Relaxed structures: amorphous SiO2/HfO2 with an oxide layer of 75% Ce and 25% La

Each slab has the added oxide between SiO2 below and HfO2 above. Learned potentials melted, quenched and relaxed it. DFT then relaxed only its middle, for up to 12 steps.

A slab (Ce6Hf24La2O111Si24), relaxed in r2SCAN:
167
Lattice="10.5 0 0 0 10.5 0 0 0 29" pbc="T T F"
O 3.696 0.195 5.038
O 1.957 2.213 5.076
O 0.95 10.071 5.125
O 6.264 9.827 5.238
O 7.103 7.134 5.411
O 8.821 9.131 5.421
Si 2.177 0.62 5.498
O 6.562 4.452 5.506
O 9.173 5.46 5.502
O 1.336 4.87 5.592
O 0.394 7.495 5.753
Si 5.102 0.3 5.894
Si 2.313 3.588 5.942
O 3.919 3.954 5.85
Si 7.601 5.665 5.948
Si 7.304 8.705 5.866
Si 10.387 9.056 5.909
O 5.554 1.892 6.014
Si 0.138 5.901 6.103
Si 5.445 3.518 6.308
O 2.238 0.575 7.106
O 4.855 10.169 7.379
O 2.057 3.175 7.489
O 6.982 8.707 7.479
O 10.259 9.547 7.452
O 7.612 5.646 7.571
O 0.058 5.784 7.717
O 5.776 3.847 7.898
Si 1.889 1.726 8.174
Si 5.565 8.991 8.244
O 4.657 7.613 8.284
O 0.335 1.472 8.57
O 2.156 6.867 8.619
Si 6.919 4.729 8.702
Si 10.296 10.442 8.78
Si 0.875 5.98 9.128
O 8.763 0.208 9.36
O 2.771 1.312 9.41
Si 3.456 7.478 9.356
O 7.864 3.635 9.496
O 6.237 9.412 9.671
O 3.362 9.063 9.84
O 6.435 5.71 9.933
O 0.611 9.599 9.876
O 1.127 4.648 10.044
O 8.688 8.354 10.106
Si 3.338 0.118 10.319
O 0.22 6.932 10.281
Si 7.752 9.71 10.255
O 3.748 6.404 10.517
Si 10.221 8.42 10.607
O 4.769 0.81 10.654
O 4.217 3.588 10.746
Si 7.85 3.258 11.099
Si 4.905 2.252 11.421
Si 3.95 5.06 11.432
O 6.47 2.522 11.521
Si 6.688 5.837 11.576
O 2.463 0.159 11.681
O 9.05 2.414 11.712
Si 1.153 4.219 11.679
O 1.181 2.616 11.836
O 7.683 10.165 11.78
O 7.811 4.69 11.915
O 10.382 8.853 12.142
O 7.233 7.183 12.232
O 2.577 4.882 12.278
O 5.268 5.429 12.286
Ce 10.441 0.858 12.373
O 0.049 4.876 12.656
O 4.185 1.901 12.854
Si 3.238 0.605 13.088
Ce 9.568 6.909 13.268
O 3.967 9.726 13.535
La 6.419 9.066 13.586
O 1.932 0.708 14.025
O 0.947 7.26 14.147
O 9.509 0.98 14.172
O 8.543 8.419 14.514
Ce 9.268 3.381 14.559
Hf 2.196 8.888 14.617
O 8.861 5.614 14.812
O 4.082 4.366 15.14
La 2.119 5.31 15.125
O 3.316 7.402 15.216
O 0.648 3.222 15.253
O 7.028 0.18 15.448
O 6.081 7.643 15.472
O 0.498 9.637 15.476
Hf 9.082 9.975 15.853
O 4.83 1.798 16.133
O 8.169 3.175 16.206
O 2.935 9.775 16.217
Ce 7.676 6.694 16.446
Si 5.92 0.693 16.549
Ce 1.623 1.055 16.455
Hf 4.404 3.736 16.898
Ce 4.289 7.952 17.13
O 8.786 8.504 17.204
O 9.871 0.67 17.33
O 3.176 5.677 17.325
O 2.589 2.877 17.356
O 5.448 9.883 17.403
O 6.213 4.342 17.639
O 6.659 1.357 17.86
O 9.361 6.095 18.03
O 6.099 6.901 17.977
Hf 7.748 3.031 18.238
O 2.412 0.613 18.434
O 9.669 3.049 18.648
O 2.522 7.951 18.567
O 4.083 4.232 19.213
Hf 9.324 8.029 19.166
Hf 2.601 5.922 19.294
Hf 9.661 0.751 19.413
Hf 2.665 2.594 19.388
O 8.037 9.694 19.424
Hf 6.111 0.064 19.485
O 1.363 4.289 19.479
Hf 5.99 5.512 19.454
O 0.289 9.484 19.503
Hf 9.847 4.89 19.58
O 7.745 4.417 19.699
O 4.463 9.428 19.735
Hf 2.491 9.603 19.715
O 0.584 6.732 19.946
O 4.391 1.639 19.988
O 7.818 1.642 19.961
O 4.361 6.67 20.02
O 7.861 6.961 20.036
O 0.882 1.666 20.068
O 2.574 0.314 21.609
O 6.079 0.315 21.61
O 9.577 0.314 21.61
O 2.582 5.565 21.61
O 6.083 5.564 21.606
O 9.579 5.563 21.608
O 2.582 2.842 21.809
O 6.084 2.843 21.806
O 9.582 2.842 21.808
O 2.581 8.093 21.804
O 6.08 8.092 21.801
O 9.582 8.092 21.804
Hf 0.831 1.73 22.095
Hf 4.334 1.732 22.094
Hf 7.832 1.73 22.096
Hf 0.831 6.981 22.091
Hf 4.33 6.981 22.089
Hf 7.831 6.98 22.089
Hf 2.583 4.316 23.196
Hf 6.084 4.319 23.194
Hf 9.582 4.316 23.196
Hf 2.58 9.568 23.194
Hf 6.08 9.565 23.193
Hf 9.579 9.566 23.194
O 0.828 0.362 23.568
O 4.328 0.363 23.566
O 7.829 0.363 23.57
O 0.831 3.17 23.623
O 4.335 3.172 23.62
O 7.832 3.173 23.62
O 0.832 5.611 23.564
O 4.334 5.612 23.563
O 7.831 5.615 23.567
O 0.83 8.421 23.616
O 4.331 8.421 23.617
O 7.828 8.422 23.613

A slab (Ce6Hf24La2O111Si24), relaxed in r2SCAN:
167
Lattice="10.5 0 0 0 10.5 0 0 0 30" pbc="T T F"
O 6.327 1.685 5.548
O 8.274 3.358 5.467
O 5.627 4.313 5.782
O 10.084 5.055 5.876
O 4.597 10.316 5.908
O 1.891 0.118 6.007
Si 6.782 3.162 6.039
O 0.167 2.249 6.181
Si 9.652 3.538 6.323
O 1.067 7.062 6.329
O 9.02 7.674 6.348
O 9.786 10.264 6.308
O 7.184 9.766 6.41
Si 5.993 0.391 6.476
O 3.271 8.268 6.548
O 3.303 5.57 6.623
Si 3.222 9.884 6.628
Si 0.534 0.724 6.71
Si 10.114 6.482 6.686
Si 8.67 9.215 6.839
Si 4.653 4.762 7.048
Si 2.508 6.942 7.04
O 6.888 3.154 7.667
O 4.352 3.371 7.884
O 9.363 3.619 7.906
O 5.704 0.952 8
O 5.41 5.811 8.014
O 3.261 10.345 8.18
O 0.81 0.624 8.34
O 9.987 6.098 8.278
Si 5.638 2.513 8.473
O 8.748 9.251 8.46
O 2.224 7.022 8.633
Si 9.175 4.836 8.945
O 6.569 7.898 8.958
Si 2.168 0.381 9.23
O 7.698 5.417 9.209
Si 6.348 6.304 9.214
Si 7.685 8.92 9.643
O 2.605 1.674 10.045
O 5.772 2.837 10.01
O 1.791 9.415 10.018
Si 2.008 7.771 10.079
O 7.223 10.427 10.089
O 9.877 4.561 10.364
O 5.684 6.015 10.662
O 1.899 4.199 10.843
O 0.876 6.773 10.765
O 8.193 8.219 11.037
O 3.26 7.589 11.101
Si 0.636 5.21 11.173
Si 7.675 0.877 11.336
O 8.325 2.321 11.332
Si 2.436 2.735 11.275
Si 5.508 2.757 11.582
O 6.071 1.223 11.909
O 3.936 2.921 11.879
Si 5.79 5.634 12.233
O 8.584 10.441 12.294
O 1.494 2.016 12.375
O 6.199 4.017 12.358
Si 8.255 8.847 12.574
O 0.208 5.029 12.721
Si 3.399 7.285 12.687
O 4.257 5.849 12.861
O 6.745 6.524 13.12
Ce 9.044 3.368 13.284
O 6.825 9.056 13.344
O 4.314 8.431 13.378
O 3.559 0.773 13.537
O 2.049 7.069 13.521
Hf 5.347 0 13.632
O 9.355 8.201 13.55
Si 2.118 1.486 13.827
O 6.326 1.646 14.333
O 1.302 0.202 14.418
O 9.498 1.741 14.431
Ce 0.132 6.639 14.502
O 8.867 4.881 14.604
Hf 5.799 7.518 14.748
O 2.186 2.778 14.752
La 3.702 4.392 15.362
O 5.213 9.722 15.413
O 5.743 5.666 15.479
Ce 10.051 0.046 15.67
Si 6.216 1.989 15.9
O 0.791 8.453 15.884
O 4.063 7.639 16.136
Ce 2.805 9.348 16.079
O 4.629 2.244 16.234
O 7.09 8.003 16.196
O 7.105 3.184 16.491
O 2.317 5.794 16.474
O 9.911 6.311 16.496
O 6.838 0.721 16.722
La 7.724 5.397 16.781
O 1.477 0.532 17.067
O 9.566 1.405 17.206
Hf 6.092 9.378 17.34
O 4.236 10.252 17.788
Hf 3.53 6.447 17.934
O 4.395 4.581 18.02
Hf 0.34 7.259 17.977
O 9.817 8.973 18.141
O 2.262 8.319 18.218
Ce 3.752 1.805 18.26
O 5.317 7.702 18.351
O 1.879 3.096 18.471
O 8.912 3.721 18.461
Hf 0.561 1.567 18.572
Ce 7.782 1.817 18.573
O 5.663 2.358 18.934
O 7.322 10.052 18.851
O 1.784 6.017 19.068
O 9.531 6.384 19.23
O 2.082 0.65 19.616
O 6.891 5.648 19.653
O 9.56 0.839 19.778
Hf 8.996 9.379 19.928
Hf 5.48 4.162 19.953
Hf 2.098 4.383 20.098
Hf 8.897 4.748 20.13
Hf 2.221 9.26 20.069
O 4.227 5.839 20.174
Hf 5.677 7.29 20.21
O 3.73 3.195 20.551
O 7.368 3.3 20.603
O 0.277 3.658 20.553
O 3.943 8.467 20.634
O 0.399 8.584 20.556
O 7.43 8.216 20.662
O 2.101 9.755 22.249
O 2.101 4.506 22.254
O 5.602 4.51 22.256
O 9.094 4.511 22.256
O 5.602 9.759 22.251
O 9.092 9.759 22.251
O 2.104 1.98 22.445
O 9.104 1.983 22.448
O 2.103 7.229 22.447
O 9.102 7.232 22.449
O 5.606 1.982 22.451
O 5.604 7.231 22.451
Hf 0.354 3.095 22.737
Hf 3.854 3.095 22.736
Hf 7.354 3.1 22.739
Hf 0.354 8.344 22.733
Hf 3.855 8.344 22.734
Hf 7.353 8.349 22.737
Hf 2.104 0.508 23.832
Hf 5.605 0.509 23.836
Hf 9.103 0.51 23.835
Hf 2.104 5.758 23.837
Hf 5.604 5.76 23.84
Hf 9.102 5.761 23.84
O 0.352 4.465 24.208
O 3.854 4.464 24.21
O 7.351 4.466 24.218
O 0.351 9.714 24.202
O 3.853 9.714 24.205
O 7.352 9.716 24.212
O 0.355 1.655 24.262
O 3.853 1.655 24.262
O 7.355 1.657 24.263
O 0.354 6.907 24.262
O 3.853 6.907 24.264
O 7.355 6.908 24.265

A slab (Ce6Hf24La2O111Si24), relaxed in r2SCAN:
167
Lattice="10.5 0 0 0 10.5 0 0 0 30" pbc="T T F"
O 10.432 10.447 5.25
O 0.204 5.222 5.348
O 2.629 0.649 5.351
O 7.85 9.579 5.373
O 0.784 2.546 5.528
O 2.8 4.302 5.467
O 8.093 5.905 5.539
O 5.471 4.987 5.579
O 6.049 7.687 5.732
O 9.876 7.841 5.701
O 5.212 10.276 5.747
Si 1.084 0.961 5.831
Si 1.238 4.073 5.929
Si 9.383 9.387 5.943
Si 6.55 6.152 6.046
Si 9.622 6.257 6.048
O 4.524 2.376 6.063
Si 6.425 9.243 6.131
Si 4.026 0.804 6.219
Si 4.257 4.004 6.162
O 1.032 0.646 7.419
O 1.184 4.244 7.541
O 9.28 9.691 7.548
O 6.723 6.075 7.64
O 4.113 4.438 7.72
O 9.85 6.064 7.667
O 6.734 9.429 7.733
O 3.598 0.367 7.752
Si 2.177 0.593 8.541
Si 8.024 10.09 8.496
O 7.815 1.216 8.587
Si 0.467 5.274 8.561
O 5.628 2.714 8.866
Si 4.71 4.02 9.15
Si 6.69 6.279 9.241
O 1.505 6.183 9.367
O 2.037 1.894 9.498
Si 7.014 2.244 9.509
O 7.904 3.541 9.503
O 2.13 9.815 9.538
O 10.247 4.333 9.633
O 5.616 5.2 9.828
O 6.217 7.675 9.919
O 8.069 9.512 9.998
O 8.082 5.96 10.068
O 3.598 3.77 10.269
Si 8.84 4.508 10.349
Si 2.765 2.489 10.821
Si 6.903 8.814 10.909
O 6.643 1.779 11.004
Si 1.484 6.489 10.983
O 1.019 8.045 11.075
Si 1.922 9.396 11.088
O 3.922 1.395 11.276
O 5.78 9.916 11.341
O 3.013 6.372 11.549
Si 5.429 0.956 11.715
O 0.545 5.533 11.823
O 8.811 4.168 11.908
O 1.333 0.051 12.025
O 3.248 8.911 11.997
O 1.887 2.99 12.078
O 7.504 8.067 12.194
La 6.708 5.809 12.522
Si 3.498 7.423 12.694
Hf 0.134 3.989 13.067
O 4.974 7.074 13.178
O 5.479 1.433 13.261
O 10.105 8.744 13.504
O 2.511 7.455 13.994
Ce 1.481 9.623 14.06
O 8.399 6.188 14.193
La 3.05 2.397 14.285
O 8.539 0.522 14.436
O 0.744 2.318 14.418
O 9.07 3.587 14.438
Ce 8.365 8.518 14.362
O 0.62 5.181 14.504
O 6.558 4.553 14.572
O 6.422 9.471 14.586
Hf 6.681 1.032 14.83
O 3.119 0.066 14.905
Si 8.133 4.795 15.036
O 3.218 4.7 15.151
Hf 9.623 1.826 15.63
Hf 1.81 6.183 15.628
O 4.811 2.704 15.907
O 0.945 8.067 15.902
O 0.165 10.494 15.928
O 7.599 2.319 16.065
O 6.31 7.037 16.103
Ce 4.979 8.716 16.135
Ce 5.009 5.088 16.302
O 5.601 0.369 16.44
O 3.621 6.955 16.478
O 8.388 4.931 16.63
O 9.026 8.616 16.847
Si 0.075 9.107 16.781
Si 5.079 1.717 17.14
O 9.525 2.245 17.631
O 1.367 5.858 17.711
O 6.278 8.775 18.011
Hf 7.889 3.454 18.102
Ce 7.673 7.088 18.099
O 3.922 1.468 18.181
O 1.421 1.619 18.24
O 6.219 2.211 18.159
O 6.538 5.185 18.236
O 3.609 8.909 18.203
O 0.788 9.293 18.223
O 4 5.108 18.257
Hf 3.03 6.909 18.544
Hf 2.508 0.085 18.829
O 9.607 7.066 19.241
O 9.447 4.059 19.303
Hf 0.124 2.2 19.519
Hf 0.391 5.482 19.649
O 9.279 0.614 19.843
O 4.595 7.034 19.812
Hf 5.354 8.961 19.83
Hf 5.275 1.873 20.032
Hf 5.311 4.964 19.966
Ce 9.79 9.218 19.979
O 6.777 3.482 20.063
O 1.761 6.999 20.133
O 4.069 0.079 20.202
O 6.611 0.158 20.316
O 1.328 3.738 20.276
O 7.2 7.571 20.256
O 1.291 0.108 20.395
O 4.153 3.457 20.386
O 0.278 5.615 21.813
O 0.307 1.907 21.947
O 5.596 5.602 21.894
O 0.305 8.779 21.949
O 5.596 8.833 21.851
O 2.858 8.916 22.013
O 5.67 1.951 22.07
O 2.936 5.454 22.072
O 2.875 1.798 22.159
Hf 6.862 0.111 22.306
Hf 2.035 3.662 22.3
Hf 1.829 7.117 22.319
Hf 1.747 0.113 22.383
O 8.13 5.155 22.362
Hf 7.071 6.981 22.489
O 8.106 9.007 22.533
O 8.181 1.523 22.958
Hf 6.982 3.46 23.448
Hf 4.345 8.889 23.427
Hf 9.709 5.34 23.546
Hf 4.465 5.59 23.581
Hf 9.767 8.682 23.584
Hf 4.397 1.703 23.68
Hf 9.942 2.003 23.679
O 0.706 3.666 23.826
O 3.621 3.667 23.75
O 0.515 7.092 23.888
O 3.202 7.207 23.917
O 5.694 7.419 23.864
O 5.64 10.426 23.876
O 3.091 0.05 23.989
O 0.114 0.077 24.032
O 8.575 7.033 24.007
O 8.793 3.612 24.388
O 6.153 4.946 24.368
O 5.923 2.393 24.688

A slab (Ce6Hf24La2O111Si24), relaxed in r2SCAN:
167
Lattice="10.5 0 0 0 10.5 0 0 0 30" pbc="T T F"
O 8.019 7.15 5.39
O 6.321 9.27 5.495
O 5.318 6.712 5.641
O 8.17 0.663 5.845
O 4.869 4.063 5.782
O 5.598 1.404 6.017
O 0.346 6.641 6.037
Si 6.573 7.713 5.968
O 3.066 2.214 6.195
Si 6.651 0.181 6.282
O 2.818 5.676 6.288
O 0.367 1.914 6.433
Si 4.449 5.534 6.382
Si 9.285 6.987 6.428
Si 4.62 2.615 6.515
O 8.524 3.012 6.614
Si 9.27 1.555 6.71
O 1.88 10.378 6.76
Si 1.857 1.486 6.992
Si 1.638 6.504 7.039
O 9.398 8.479 7.081
O 8.886 5.684 7.311
O 2.342 7.92 7.359
O 6.735 7.722 7.587
Si 8.494 4.187 7.727
O 6.513 10.289 7.88
O 9.37 0.597 8.033
O 4.791 5.529 7.978
Si 1.972 9.331 7.994
O 4.869 2.918 8.116
Si 9.541 9.507 8.337
O 7.057 4.287 8.427
O 1.124 5.967 8.505
O 2.27 1.735 8.58
Si 6.81 8.898 8.697
O 9.59 3.572 8.755
Si 5.484 4.293 8.772
O 0.569 9.319 8.83
O 3.149 9.835 8.985
O 8.338 8.96 9.296
Si 0.171 4.829 9.412
Si 3.108 0.83 9.662
O 5.796 8.704 9.913
O 4.631 1.097 10.139
O 1.175 3.802 10.227
O 5.137 4.294 10.335
O 9.876 5.864 10.36
O 2.047 1.146 10.888
O 7.391 1.212 10.887
O 9.996 1.859 10.988
Si 0.991 2.448 11.093
Si 5.794 1.137 11.308
O 9.531 9.886 11.338
Si 5.787 8.693 11.544
Si 8.83 0.859 11.608
Ce 9.595 7.564 11.755
Si 4.934 3.978 11.931
O 7.092 7.875 12.034
O 4.395 8.052 12.088
O 5.734 10.229 12.103
O 5.396 2.419 12.204
O 1.635 8.308 12.202
O 3.38 4.165 12.362
O 1.314 2.647 12.677
O 5.865 4.947 12.781
Si 3.063 8.427 12.985
Ce 0.811 10.413 12.969
O 8.928 0.974 13.212
O 9.006 6.266 13.219
Si 2.141 3.897 13.405
O 1.085 5.096 13.537
O 2.987 10.009 13.466
O 10.003 8.772 13.754
Ce 6.779 6.479 13.929
O 3.245 7.49 14.31
O 9.43 3.345 14.845
O 2.7 3.38 14.843
O 0.895 0.675 14.855
Hf 10.041 5.206 14.859
O 7.624 8.358 14.861
Si 9.225 8.492 15.167
Ce 9.072 1.437 15.545
O 7.769 5.386 15.453
La 3.036 0.901 15.63
O 5.507 7.172 15.765
O 9.904 7.158 15.792
Si 3.945 7.71 15.785
O 4.083 9.313 16.069
O 9.213 9.734 16.19
O 0.838 4.994 16.355
O 4.834 4.495 16.456
Hf 2.791 4.428 16.743
O 3.188 6.734 16.84
O 6.983 0.942 17.012
Ce 6.654 9.114 16.978
O 10.108 1.877 17.252
Ce 6.533 5.364 17.317
O 2.977 2.466 17.425
O 7.633 7.565 17.678
La 10.347 6.64 18.13
O 8.543 5.093 18.5
O 2.159 5.146 18.642
O 4.884 8.441 18.56
O 1.55 0.114 18.838
O 1.662 7.907 18.796
O 5.02 5.688 18.896
O 8.498 10.436 18.887
O 4.975 0.651 18.977
Hf 6.928 1.419 19.022
Hf 3.456 7.033 19.024
Hf 10.246 1.222 19.094
O 6.359 3.352 19.245
Hf 3.067 1.5 19.291
O 1.159 2.54 19.743
O 8.72 2.411 19.815
O 10.09 8.136 20.203
Hf 8.505 4.326 20.303
O 3.573 3.108 20.353
Hf 1.759 4.295 20.423
Hf 5.111 4.451 20.433
Hf 1.457 9.207 20.366
Hf 5.061 9.468 20.362
O 6.748 8.36 20.492
Hf 8.474 9.248 20.521
O 3.36 8.288 20.64
O 10.366 5.132 20.686
O 10.335 0.134 20.905
O 3.231 0.275 20.91
O 6.784 0.417 20.858
O 3.347 5.625 20.898
O 6.885 5.325 20.974
O 1.575 9.566 22.55
O 1.58 4.315 22.555
O 5.075 4.317 22.558
O 8.585 4.319 22.557
O 5.085 9.568 22.551
O 8.58 9.569 22.55
O 1.584 1.595 22.738
O 5.079 1.595 22.743
O 8.581 1.595 22.743
O 1.581 6.841 22.748
O 5.08 6.843 22.745
O 8.579 6.844 22.746
Hf 3.33 0.477 23.029
Hf 6.83 0.478 23.031
Hf 10.332 0.475 23.03
Hf 3.33 5.724 23.04
Hf 6.829 5.727 23.037
Hf 10.33 5.725 23.04
Hf 1.583 3.059 24.136
Hf 5.079 3.06 24.138
Hf 8.583 3.06 24.136
Hf 1.58 8.31 24.134
Hf 5.081 8.312 24.134
Hf 8.58 8.315 24.135
O 3.326 4.351 24.514
O 6.83 4.353 24.508
O 10.335 4.353 24.514
O 3.328 9.601 24.497
O 6.832 9.607 24.506
O 10.329 9.605 24.505
O 3.33 1.907 24.563
O 6.83 1.913 24.559
O 10.334 1.91 24.557
O 3.332 7.161 24.566
O 6.829 7.164 24.563
O 10.328 7.163 24.563

A slab (Ce6Hf24La2O111Si24), relaxed in r2SCAN:
167
Lattice="10.5 0 0 0 10.5 0 0 0 30" pbc="T T F"
O 5.676 0.878 5.367
O 5.989 3.707 5.499
O 4.788 8.552 5.582
O 7.83 5.786 5.774
O 5.156 6.067 6.129
Si 5.959 2.256 6.249
O -0.001 6.681 6.221
Si 5.198 10.013 6.186
Si 6.423 5.077 6.275
O 2.629 6.923 6.261
Si 4.192 7.309 6.489
O 2.158 2.069 6.643
O 1.403 4.589 6.638
Si 8.938 6.659 6.629
O 8.448 8.192 6.622
O 8.978 0.225 6.857
O 7.445 2.252 6.872
O 3.774 10.405 6.855
Si 1.363 6.176 6.961
O 10.113 2.678 7.165
O 6.44 9.789 7.207
O 4.737 2.256 7.349
Si 1.163 3.161 7.325
Si 3.377 1.341 7.439
Si 8.029 9.513 7.415
Si 8.837 1.728 7.469
O 6.666 4.734 7.869
O 8.926 6.031 8.139
O 4.245 7.67 8.086
O 1.363 6.406 8.589
O 6.693 7.176 8.71
Si 7.486 5.762 8.823
O 2.813 1.052 8.936
O 1.645 3.34 8.88
O 8.263 9.516 9.025
O 8.643 1.626 9.077
Si 5.213 7.354 9.327
O 4.882 5.853 9.847
Si 2.532 2.441 9.914
Si 8.551 0.277 9.992
O 3.882 3.33 10.036
Si 1.469 6.379 10.214
O 7.572 5.338 10.384
O 5.051 8.524 10.447
O 1.602 7.952 10.642
Si 4.095 4.78 10.771
O 9.919 0.063 10.86
O 2.614 5.463 10.872
La 2.979 9.983 10.934
O 0.138 5.785 11.016
O 7.375 0.321 11.094
O 8.397 7.766 11.111
O 2.062 1.683 11.213
Si 7.752 6.384 11.632
Ce 10.277 8.514 11.996
O 4.831 4.485 12.145
O 8.532 2.904 12.326
Ce 6.604 9.182 12.344
O 4.683 0.128 12.365
O 6.492 6.894 12.49
Si 10.33 5.531 12.629
O 8.674 5.506 12.686
Ce 9.278 1.224 12.908
O 1.397 9.812 12.871
O 8.67 9.491 13.131
La 6.601 3.78 13.257
O 0.248 6.921 13.319
O 0.468 4.263 13.4
O 6.981 1.141 13.678
Si 4.628 0.529 13.941
O 4.769 2.202 14.219
Si 1.567 0.083 14.289
O 0.608 1.369 14.342
O 3.124 0.366 14.498
O 5.479 9.762 14.59
O 2.458 3.191 14.856
Si 1.125 4.099 14.903
O 8.841 0.899 15.338
Si 7.279 1.296 15.264
Si 3.99 3.2 15.32
O 4.552 4.708 15.495
O 1.514 5.55 15.534
O 7.112 2.927 15.561
O 1.111 9.746 15.621
O 0.054 3.554 16.015
O 3.986 7.737 15.996
O 6.464 0.687 16.519
O 7.613 8.418 16.592
Hf 5.676 9.022 16.639
O 4.355 2.477 16.73
Ce 10.367 1.312 16.799
O 10.169 7.553 16.896
Hf 2.37 8.72 16.851
O 3.893 10.094 17.04
Hf 4.064 5.952 17.153
Ce 0.418 5.587 17.389
Hf 6.513 2.689 17.525
Si 8.914 8.368 17.539
O 1.646 1.843 17.753
O 2.338 6.981 17.804
O 5.5 7.226 17.828
O 8.488 2.282 18.026
O 9.313 9.905 18.014
Hf 3.501 1.224 18.082
O 5.736 4.439 18.142
O 2.572 4.587 18.081
O 1.844 9.774 18.485
O 9.072 4.708 18.741
O 5.876 9.555 18.698
O 5.441 1.788 18.964
O 8.688 7.754 19.084
O 0.429 6.241 19.741
O 4.297 6.131 19.837
Hf 5.645 7.734 19.794
O 10.353 0.972 19.974
Hf 9.03 2.601 19.951
O 3.472 0.798 20.073
Ce 2.253 5.141 20.115
Hf 8.939 9.785 20.085
Hf 5.619 4.578 20.156
Hf 8.98 5.893 20.231
Hf 5.647 0.218 20.29
O 7.688 0.922 20.287
O 6.921 6.202 20.34
Hf 1.588 10.477 20.27
O 0.141 3.644 20.721
O 7.4 3.612 20.698
O 3.876 3.695 20.739
O 4.238 8.874 20.709
O 0.256 9.009 20.763
O 7.135 8.961 20.79
O 2.063 4.927 22.356
O 5.561 4.93 22.356
O 9.054 4.931 22.357
O 2.062 10.177 22.357
O 5.562 10.181 22.357
O 9.055 10.182 22.358
O 2.067 2.401 22.548
O 2.067 7.652 22.549
O 5.567 2.404 22.553
O 9.066 2.405 22.554
O 5.568 7.654 22.554
O 9.065 7.656 22.554
Hf 0.317 3.518 22.84
Hf 3.816 3.519 22.84
Hf 7.315 3.521 22.843
Hf 0.317 8.768 22.841
Hf 3.818 8.768 22.842
Hf 7.315 8.771 22.845
Hf 2.067 0.932 23.94
Hf 5.566 0.933 23.943
Hf 9.066 0.935 23.943
Hf 2.067 6.181 23.939
Hf 5.567 6.181 23.942
Hf 9.066 6.184 23.942
O 0.313 4.888 24.308
O 3.816 4.887 24.312
O 7.311 4.891 24.315
O 0.313 10.139 24.31
O 3.817 10.138 24.313
O 7.312 10.142 24.317
O 0.319 2.08 24.367
O 3.814 2.08 24.367
O 7.318 2.083 24.369
O 0.319 7.329 24.366
O 3.816 7.329 24.368
O 7.318 7.332 24.369
